Relaxed structures: amorphous Hf80Nb20 oxide

A learned potential made each cell by melting and quenching, and DFT then relaxed it at 0 K.

A cell of the glass, with its volume free (Hf26Nb6O67), relaxed in r2SCAN+rVV10:
99
Lattice="10.5481 0 0 0 10.5481 0 0 0 10.5481" pbc="T T T"
O 9.65 7.973 0.167
O 8.578 2.74 0.362
Hf 4.905 4.967 0.486
O 2.545 5.921 0.568
O 2.055 1.662 0.741
O 2.235 8.961 0.755
Nb 6.888 2.033 0.855
Hf 8.779 4.665 1.149
O 9.576 0.435 1.202
O 6.512 3.897 1.216
Hf 0.927 7.448 1.195
Hf 6.495 7.672 1.152
O 5.227 0.08 1.338
Hf 1.696 4.256 1.44
Hf 3.129 -0.001 1.493
O 3.741 3.684 1.636
O 0.141 5.625 1.635
O 7.884 9.203 1.599
O 10.514 3.152 1.676
O 4.81 6.488 1.844
O 7.724 6.265 2.048
O 7.277 1.158 2.462
O 10.546 8.628 2.642
O 2.181 7.238 2.961
O 2.143 0.798 3.121
O 5.896 8.29 3.055
O 3.803 9.407 3.121
Hf 9.059 10.125 3.056
O 8.603 4.028 3.224
O 1.851 3.61 3.416
Nb 4.045 7.445 3.367
Hf 5.808 10.399 3.418
Hf 3.843 3.479 3.644
Hf 10.339 3.275 3.74
O 10.147 1.293 3.755
O 5.008 1.841 3.915
O 3.994 5.447 4.091
Hf 8.154 5.842 4.085
O 10.37 5.715 4.259
O 8.687 7.749 4.413
O 7.555 10.072 4.417
Hf 0.389 7.709 4.509
Nb 1.212 0.297 4.625
O 10.146 9.664 4.918
O 1.927 9.092 4.973
O 6.563 5.328 5.052
O 4.141 7.605 5.366
O 5.166 10.321 5.43
O 0.613 3.521 5.644
O 2.927 0.878 5.686
O 3.841 3.466 5.695
O 1.772 6.448 5.674
O 8.937 4.891 6.033
Hf 5.087 1.701 6.112
Hf 3.709 5.644 6.141
Hf 8.315 8.966 6.084
O 0.602 1.189 6.224
Hf 3.565 9.395 6.216
O 6.869 2.617 6.264
Nb 0.324 5.323 6.276
O 10.051 7.389 6.537
O 8.67 0.376 6.819
Hf 2.099 2.49 6.79
Hf 7.143 4.743 6.934
O 6.68 8.381 6.866
O 2.245 4.559 7.25
O 5.33 5.63 7.342
O 1.91 9.559 7.657
O 3.892 2.095 7.762
Hf 0.055 0.098 7.858
O 6.041 0.756 7.855
Nb 7.711 1.705 7.932
O 7.714 6.413 7.986
O 4.514 9.192 8.004
O 0.165 5.427 8.17
O 3.397 6.907 8.245
Hf 5.8 7.38 8.403
O 9.259 9.076 8.356
O 7.447 3.448 8.523
O 1.504 1.746 8.573
O 9.553 1.744 8.705
Hf 9.504 6.975 8.737
Hf 2.083 5.519 9.109
Hf 2.811 8.695 9.288
O 3.836 4.308 9.483
O 1.15 7.352 9.549
Hf 5.503 10.311 9.65
Hf 3.261 2.301 9.676
O 7.068 8.735 9.816
O 3.487 0.15 9.876
O 7.456 0.681 9.938
O 0.219 10.384 9.865
O 1.361 3.732 10.058
O 9.033 5.574 10.063
O 6.138 6.245 10.154
O 5.255 2.007 10.277
O 4.733 8.398 10.263
Nb 8.9 9.644 10.428
Hf 0.071 1.865 10.507

A cell of the glass, with its volume free (Hf25Nb6O65), relaxed in r2SCAN+rVV10:
96
Lattice="10.6042 0 0 0 10.6042 0 0 0 10.6042" pbc="T T T"
O 9.242 5.925 0.119
O 0.896 7.078 0.074
Hf 4.864 5.828 0.19
O 10.505 0.332 0.273
O 2.923 9.759 0.272
Nb 6.124 0.816 0.546
O 5.511 9.673 0.494
Hf 10.506 2.594 0.583
O 1.13 4.253 0.625
O 4.648 2.058 0.693
Hf 7.793 4.591 0.695
O 3.658 7.349 0.823
O 1.845 1.803 1.083
O 8.139 8.641 1.334
Hf 2.91 3.474 1.409
O 6.721 6.292 1.363
Hf 0.167 5.791 1.573
Nb 9.235 10.47 1.565
O 9.542 4.053 1.936
O 4.47 4.801 2.005
Hf 3.834 9.02 2
O 7.312 0.543 2.187
O 9.668 1.649 2.242
O 6.837 3.543 2.172
O 9.167 6.51 2.753
Nb 7.657 7.441 2.819
O 10.189 9.454 2.775
O 2.16 9.898 2.752
O 4.49 0.098 3.044
O 1.037 6.898 3.002
O 5.648 8.439 3.039
O 1.334 4.302 3.139
O 3.722 2.667 3.174
Nb 5.444 3.608 3.379
O 3.305 7.547 3.599
Hf 10.129 3.155 3.757
Hf 6.33 10.416 3.784
Hf 1.141 8.698 3.945
Hf 2.851 0.929 4.089
O 6.019 1.879 4.122
O 6.841 6.305 4.224
O 7.818 8.982 4.186
O 0.867 1.528 4.298
Hf 2.212 5.754 4.294
O 4.329 5.067 4.45
Hf 5.03 7.127 4.56
O 8.895 1.817 4.84
O 9.406 4.613 4.838
O 6.482 3.976 5.15
O 2.662 9.774 5.211
O 1.532 7.211 5.614
O 0.069 9.524 5.568
O 3.32 1.975 5.744
O 6.562 0.109 5.754
Nb 10.274 0.847 5.915
O 2.043 4.506 5.895
Hf 7.036 2.078 5.987
O 5.78 8.256 5.995
Hf 8.05 5.4 6.082
O 8.537 7.316 6.228
Hf 4.865 4.488 6.406
O 3.95 6.519 6.37
Hf 7.764 9.096 6.396
O 0.126 2.671 6.631
O 8.834 0.245 6.949
Hf 1.759 9.177 6.928
O 1.321 0.596 7.013
O 8.187 3.339 7.022
Hf 2.146 2.541 7.182
O 6.156 5.794 7.164
O 5.59 2.783 7.284
Hf 2.22 5.807 7.454
O 3.5 4.071 7.846
Nb 5.151 7.615 7.809
O 3.622 8.769 7.913
O 8.971 5.449 7.961
O 1.199 7.436 8.101
O 6.551 9.047 8.096
Hf 9.746 3.544 8.24
O 0.738 4.869 8.397
O 3.183 1.652 8.811
O 1.355 9.613 8.928
O 3.635 6.499 8.956
O 8.961 8.292 8.998
Hf 10.089 6.713 9.057
O 0.583 2.246 9.215
Hf 4.811 2.885 9.248
O 6.228 1.429 9.419
O 5.936 7.232 9.59
Hf 2.449 8.053 9.832
Hf 1.829 0.633 9.954
Hf 7.345 8.753 10.01
O 8.881 3.244 10.093
O 6.206 4.352 10.055
O 3.629 4.255 10.322
O 7.943 0.033 10.473
